Relaxed structures from a DFT study of the reaction (O)2Hf(NMe2)2* + H2O → (O)2Hf(NMe2)(OH)* + HNMe2 (co-reactant's ligand exchange; following O-H* + Hf(NMe2)4 → O-Hf(NMe2)3* + HNMe2 and then O-H* + O-Hf(NMe2)3* → (O)2Hf(NMe2)2* + HNMe2; the grafted Hf is bonded to four O of the surface) on hydroxylated monoclinic HfO2(-111), with 2.3 terminal OH and 2.3 bridging OH per nm²

They can include metastable forms and reference structures, such as a clean host or a free molecule. Learned potentials proposed many of the starting structures, and made any amorphous part.

A slab (C2H17Hf37NO79), relaxed in r2SCAN+rVV10 with the first 45 atoms held:
136
Lattice="11.8704 0 0 -4.9449 11.0328 0 0 0 27.5" pbc="T T F"
H 5.751 0.775 6.004
H 0.148 4.439 6
H 6.411 8.122 6.001
O 6.536 0.742 6.556
O 0.933 4.409 6.553
O 7.196 8.091 6.554
H 7.313 2.317 6.789
H 1.708 5.995 6.787
H -3.897 9.674 6.787
O 7.827 3.063 7.194
O 2.221 6.74 7.193
O -3.384 10.418 7.194
O 10.59 0.437 7.717
O 4.985 4.115 7.717
O -0.62 7.793 7.717
O 4.18 0.523 7.891
O -1.425 4.201 7.891
O 4.84 7.878 7.891
O 1.743 1.992 8.309
Hf 9.5 2.307 8.263
O 8.008 5.67 8.308
Hf 3.895 5.984 8.263
O 2.403 9.348 8.307
Hf -1.71 9.662 8.263
Hf 6.26 0.164 8.485
O 8.253 0.694 8.528
Hf 3.756 2.563 8.468
Hf 0.655 3.841 8.484
O 2.648 4.372 8.528
Hf -1.849 6.241 8.467
Hf 6.92 7.519 8.484
O -2.957 8.05 8.527
Hf 4.416 9.918 8.467
Hf 0.508 0.409 8.787
Hf 6.774 4.087 8.787
Hf 1.168 7.764 8.787
O 5.817 2.116 9.188
O 0.213 5.793 9.187
O 6.478 9.47 9.187
O -0.556 2.245 9.378
O 5.71 5.923 9.378
O 0.104 9.6 9.378
O 8.502 3.201 9.728
O 2.897 6.879 9.728
O -2.708 10.556 9.728
O 3.711 2.803 10.436
O -1.906 6.456 10.43
O 4.38 10.136 10.439
O 6.628 0.166 10.803
O 1.011 3.827 10.801
O 7.294 7.537 10.802
O 6.459 3.973 10.946
O 0.86 7.662 10.944
O 0.212 0.293 10.96
Hf 5.494 1.99 11.293
Hf -0.12 5.665 11.324
Hf 6.157 9.325 11.274
O 4.217 0.424 11.521
Hf 5.997 5.98 11.529
O 4.868 7.768 11.542
Hf -0.282 2.292 11.589
O -1.394 4.079 11.558
Hf 0.389 9.647 11.578
O 9.62 1.652 11.695
Hf 8.518 3.487 11.733
O 4.04 5.353 11.741
O -1.591 9.058 11.718
Hf -2.673 10.897 11.736
Hf 2.895 7.169 11.76
Hf 8.36 0.095 12.003
Hf 2.74 3.805 11.998
Hf -2.775 7.437 12.005
O 1.758 1.828 12.35
O 8.018 5.478 12.312
O 2.432 9.15 12.326
O 1.62 5.638 12.51
O 7.226 1.944 12.553
O -3.957 9.319 12.568
O 4.498 2.888 12.885
O -1.063 6.637 12.865
O 5.221 10.234 12.885
O -0.298 2.565 13.619
O 6.027 6.416 13.551
O 0.397 10.021 13.581
O 8.864 3.52 13.816
O 3.158 7.207 13.938
O -2.335 10.978 13.89
O 2.406 3.711 14.105
O -3.175 7.327 14.129
O 3.067 11.01 14.092
Hf 7.734 5.355 14.416
Hf 1.454 1.741 14.493
Hf 2.133 9.096 14.478
Hf -3.532 9.345 14.591
Hf 7.678 1.994 14.738
O 6.477 3.821 14.706
Hf 4.49 3.275 14.823
O -0.061 5.03 14.839
Hf 5.224 10.504 14.829
Hf 1.938 5.627 14.861
O 0.323 0.078 14.98
Hf -1.199 6.772 15.029
Hf 5 7.134 15.066
O 9.739 1.396 15.208
O 5.727 1.508 15.176
Hf -1.394 3.414 15.19
O 0.884 7.52 15.166
O 6.462 8.736 15.178
Hf -0.578 10.975 15.182
O 4.079 5.267 15.373
O -1.611 8.997 15.393
O 9.404 5.252 15.544
O 3.978 8.978 15.525
O 3.254 1.755 15.556
O 1.127 9.962 16.023
O 6.631 6.188 16.123
O 0.396 2.671 16.156
O 8.518 2.96 16.445
H 0.922 3.373 16.584
H 7.175 6.762 16.67
H 8.085 3.724 16.843
O 1.798 5.275 16.821
O -0.947 6.981 17.018
Hf 0.056 8.629 17.136
H 0.981 5.56 17.252
H -2.984 9.795 17.325
N -1.009 10.55 17.434
H 2.064 0.516 17.627
C -2.416 10.578 17.839
H 5.724 0.506 17.972
H 4.256 1.492 18.143
C 4.674 0.484 18.265
O 1.068 8.431 18.766
H -2.522 10.386 18.914
H 4.613 0.22 19.328
H 1.746 8.794 19.33

A slab (C2H17Hf37NO79), relaxed in r2SCAN+rVV10 with the first 45 atoms held:
136
Lattice="11.8704 0 0 -4.9449 11.0328 0 0 0 27.5" pbc="T T F"
H 5.751 0.775 6.004
H 0.148 4.439 6
H 6.411 8.122 6.001
O 6.536 0.742 6.556
O 0.933 4.409 6.553
O 7.196 8.091 6.554
H 7.313 2.317 6.789
H 1.708 5.995 6.787
H -3.897 9.674 6.787
O 7.827 3.063 7.194
O 2.221 6.74 7.193
O -3.384 10.418 7.194
O 10.59 0.437 7.717
O 4.985 4.115 7.717
O -0.62 7.793 7.717
O 4.18 0.523 7.891
O -1.425 4.201 7.891
O 4.84 7.878 7.891
O 1.743 1.992 8.309
Hf 9.5 2.307 8.263
O 8.008 5.67 8.308
Hf 3.895 5.984 8.263
O 2.403 9.348 8.307
Hf -1.71 9.662 8.263
Hf 6.26 0.164 8.485
O 8.253 0.694 8.528
Hf 3.756 2.563 8.468
Hf 0.655 3.841 8.484
O 2.648 4.372 8.528
Hf -1.849 6.241 8.467
Hf 6.92 7.519 8.484
O -2.957 8.05 8.527
Hf 4.416 9.918 8.467
Hf 0.508 0.409 8.787
Hf 6.774 4.087 8.787
Hf 1.168 7.764 8.787
O 5.817 2.116 9.188
O 0.213 5.793 9.187
O 6.478 9.47 9.187
O -0.556 2.245 9.378
O 5.71 5.923 9.378
O 0.104 9.6 9.378
O 8.502 3.201 9.728
O 2.897 6.879 9.728
O -2.708 10.556 9.728
O 3.711 2.798 10.436
O -1.906 6.458 10.432
O 4.379 10.134 10.439
O 6.63 0.164 10.803
O 1.009 3.833 10.798
O 7.292 7.536 10.803
O 6.459 3.971 10.946
O 0.861 7.66 10.946
O 0.21 0.294 10.959
Hf 5.497 1.988 11.293
Hf -0.123 5.667 11.326
Hf 6.157 9.325 11.273
O 4.22 0.423 11.524
Hf 5.997 5.979 11.526
O 4.867 7.767 11.55
Hf -0.283 2.294 11.588
O -1.396 4.082 11.557
Hf 0.388 9.645 11.579
O 9.62 1.651 11.696
Hf 8.518 3.487 11.734
O 4.037 5.352 11.735
O -1.591 9.059 11.716
Hf -2.673 10.904 11.737
Hf 2.894 7.167 11.761
Hf 8.361 0.093 12.005
Hf 2.74 3.802 11.99
Hf -2.773 7.439 12.007
O 1.752 1.836 12.345
O 8.016 5.477 12.311
O 2.436 9.147 12.329
O 1.615 5.633 12.521
O 7.226 1.942 12.554
O -3.956 9.321 12.56
O 4.503 2.89 12.882
O -1.061 6.643 12.874
O 5.222 10.236 12.885
O -0.298 2.581 13.618
O 6.015 6.398 13.55
O 0.399 10.004 13.582
O 8.858 3.52 13.818
O 3.138 7.191 13.946
O -2.345 11 13.883
O 2.42 3.711 14.093
O -3.19 7.321 14.129
O 3.065 11.004 14.094
Hf 7.732 5.352 14.416
Hf 1.447 1.749 14.502
Hf 2.131 9.099 14.486
Hf -3.535 9.354 14.577
Hf 7.675 1.992 14.738
O 6.473 3.821 14.723
Hf 4.491 3.266 14.82
Hf 5.222 10.503 14.83
O -0.061 5.048 14.861
Hf 1.918 5.61 14.853
O 0.318 0.081 14.981
Hf -1.221 6.785 15.046
Hf 5.002 7.136 15.062
O 9.736 1.396 15.2
O 5.721 1.505 15.161
Hf -1.395 3.409 15.201
O 6.456 8.735 15.167
Hf -0.583 10.955 15.189
O 0.898 7.507 15.266
O -1.614 9.012 15.313
O 4.078 5.277 15.422
O 9.403 5.25 15.545
O 3.976 8.972 15.52
O 3.253 1.754 15.565
O 1.133 9.969 16.021
O 0.385 2.675 16.15
O 6.633 6.198 16.126
O 8.522 2.958 16.446
H 0.896 3.414 16.563
H 7.185 6.787 16.65
H 8.093 3.723 16.845
O 1.773 4.98 16.774
O -1.1 7.097 17.029
Hf 0.111 8.578 17.148
H 2.603 4.93 17.256
H -2.936 9.682 17.335
N -0.987 10.494 17.432
H 2.06 0.409 17.637
C -2.392 10.483 17.846
H 5.732 0.473 17.977
H 4.249 1.437 18.153
C 4.682 0.435 18.269
O 1.189 8.345 18.745
H -2.488 10.289 18.922
H 4.628 0.163 19.33
H 1.244 7.619 19.366

A slab (C2H17Hf37NO79), relaxed in r2SCAN+rVV10 with the first 45 atoms held:
136
Lattice="11.8704 0 0 -4.9449 11.0328 0 0 0 27.5" pbc="T T F"
H 5.751 0.775 6.004
H 0.148 4.439 6
H 6.411 8.122 6.001
O 6.536 0.742 6.556
O 0.933 4.409 6.553
O 7.196 8.091 6.554
H 7.313 2.317 6.789
H 1.708 5.995 6.787
H -3.897 9.674 6.787
O 7.827 3.063 7.194
O 2.221 6.74 7.193
O -3.384 10.418 7.194
O 10.59 0.437 7.717
O 4.985 4.115 7.717
O -0.62 7.793 7.717
O 4.18 0.523 7.891
O -1.425 4.201 7.891
O 4.84 7.878 7.891
O 1.743 1.992 8.309
Hf 9.5 2.307 8.263
O 8.008 5.67 8.308
Hf 3.895 5.984 8.263
O 2.403 9.348 8.307
Hf -1.71 9.662 8.263
Hf 6.26 0.164 8.485
O 8.253 0.694 8.528
Hf 3.756 2.563 8.468
Hf 0.655 3.841 8.484
O 2.648 4.372 8.528
Hf -1.849 6.241 8.467
Hf 6.92 7.519 8.484
O -2.957 8.05 8.527
Hf 4.416 9.918 8.467
Hf 0.508 0.409 8.787
Hf 6.774 4.087 8.787
Hf 1.168 7.764 8.787
O 5.817 2.116 9.188
O 0.213 5.793 9.187
O 6.478 9.47 9.187
O -0.556 2.245 9.378
O 5.71 5.923 9.378
O 0.104 9.6 9.378
O 8.502 3.201 9.728
O 2.897 6.879 9.728
O -2.708 10.556 9.728
O 3.717 2.802 10.434
O -1.902 6.47 10.423
O 4.376 10.143 10.442
O 6.631 0.169 10.809
O 1.012 3.82 10.794
O 7.296 7.54 10.799
O 6.464 3.974 10.948
O 0.857 7.67 10.947
O 0.209 0.295 10.957
Hf 5.501 1.989 11.291
Hf -0.12 5.663 11.315
Hf 6.154 9.328 11.274
O 4.214 0.424 11.51
O -1.395 4.075 11.529
Hf 5.999 5.984 11.535
O 4.871 7.769 11.524
Hf -0.284 2.294 11.584
Hf 0.39 9.654 11.592
O 9.62 1.653 11.707
Hf 8.52 3.494 11.733
O 4.051 5.354 11.745
Hf -2.674 10.895 11.733
Hf 2.898 7.18 11.756
O -1.582 9.057 11.753
Hf 8.358 0.097 12.017
Hf 2.747 3.807 11.983
Hf -2.784 7.438 12
O 1.758 1.824 12.344
O 8.023 5.485 12.312
O 2.418 9.158 12.34
O 1.635 5.634 12.473
O 7.232 1.95 12.564
O -3.965 9.327 12.566
O 4.508 2.883 12.878
O -1.105 6.574 12.855
O 5.207 10.225 12.893
O -0.291 2.601 13.615
O 6.061 6.448 13.557
O 0.408 10.099 13.604
O 8.883 3.548 13.819
O 3.245 7.218 13.906
O -2.33 10.978 13.893
O 2.413 3.722 14.084
O -3.144 7.363 14.131
O 3.06 11.014 14.114
Hf 7.765 5.376 14.423
Hf 1.448 1.759 14.472
Hf 2.114 9.071 14.484
Hf -3.555 9.36 14.6
Hf 7.687 2.007 14.743
O 6.498 3.829 14.691
O 0.858 7.472 14.675
Hf 4.51 3.292 14.807
Hf 1.964 5.664 14.792
Hf 5.197 10.515 14.836
O 0.303 0.101 14.94
O -0.032 5.028 14.895
Hf -1.128 6.82 14.995
Hf 5.011 7.14 15.075
O 9.735 1.415 15.209
O 5.746 1.5 15.23
Hf -1.389 3.449 15.192
O 6.455 8.758 15.211
Hf -0.606 11.006 15.173
O 4.109 5.26 15.348
O 3.255 1.787 15.517
O 3.959 8.978 15.539
O -1.687 9.056 15.534
O 9.441 5.306 15.556
O 6.657 6.188 16.13
O 1.024 9.8 16.106
O 0.393 2.653 16.164
O 8.534 3 16.443
H 0.899 3.335 16.629
H 7.195 6.774 16.672
H 8.096 3.761 16.839
O 1.876 5.708 16.774
O -0.686 7.055 16.971
H 1.01 5.995 17.112
H -3.191 10.196 17.279
Hf -0.18 8.868 17.369
H 1.979 0.906 17.522
N -1.169 10.797 17.466
C -2.584 10.948 17.795
H 5.618 0.633 18.043
H 4.241 1.752 18.033
C 4.553 0.726 18.265
H -2.752 10.809 18.871
O 0.61 8.834 19.14
H 4.412 0.556 19.338
H 0.863 8.218 19.824
